Relaxed structures: F-43m GaAs(110) on P63/m Si3N4(10-10)

2 cells of GaAs(110) on 2 of Si3N4(10-10), with [001] along [0001]; the film is strained by +2.8% and −4.9% in the plane and −0.1% along its normal. The learned potential PET-MAD placed the film on the substrate, for up to three pairs of terminations. DFT then relaxed up to 6 Å on each side of the interface, with the rest of the substrate held and the rest of the film rigid, and the same atoms of each slab alone.

The strained slab of F-43m GaAs(110) alone (24 As and 24 Ga atoms), relaxed in r2SCAN+rVV10:
48
Lattice="5.8054 0 0 0 7.5971 0 0 0 35.84" pbc="T T F"
As 2.227 1.78 6.7
As 2.227 5.578 6.7
Ga 3.472 3.679 7.41
Ga 3.472 7.478 7.41
Ga 1.007 1.781 8.846
Ga 1.007 5.58 8.846
As 5.314 3.68 8.959
As 5.314 7.479 8.959
As 2.375 1.782 10.912
As 2.375 5.581 10.912
Ga 3.874 3.682 10.955
Ga 3.874 7.48 10.955
Ga 0.982 1.783 12.93
As 5.3 3.683 12.93
Ga 0.982 5.581 12.93
As 5.3 7.481 12.93
As 2.398 1.784 14.926
Ga 3.885 3.682 14.926
As 2.398 5.582 14.926
Ga 3.885 7.481 14.926
Ga 0.982 1.783 16.922
As 5.3 3.683 16.922
Ga 0.982 5.581 16.922
As 5.3 7.481 16.922
As 2.398 1.784 18.918
Ga 3.885 3.682 18.918
As 2.398 5.582 18.918
Ga 3.885 7.481 18.918
Ga 0.982 1.783 20.914
As 5.3 3.683 20.914
Ga 0.982 5.581 20.914
As 5.3 7.481 20.914
As 2.398 1.784 22.909
Ga 3.885 3.682 22.909
As 2.398 5.582 22.909
Ga 3.885 7.481 22.909
Ga 0.968 1.781 24.885
As 5.275 3.681 24.921
Ga 0.968 5.58 24.885
As 5.275 7.479 24.921
As 2.409 1.777 26.877
As 2.409 5.576 26.877
Ga 3.906 3.677 26.992
Ga 3.906 7.475 26.992
Ga 0.572 1.772 28.437
Ga 0.572 5.571 28.437
As 5.127 3.672 29.138
As 5.127 7.47 29.138
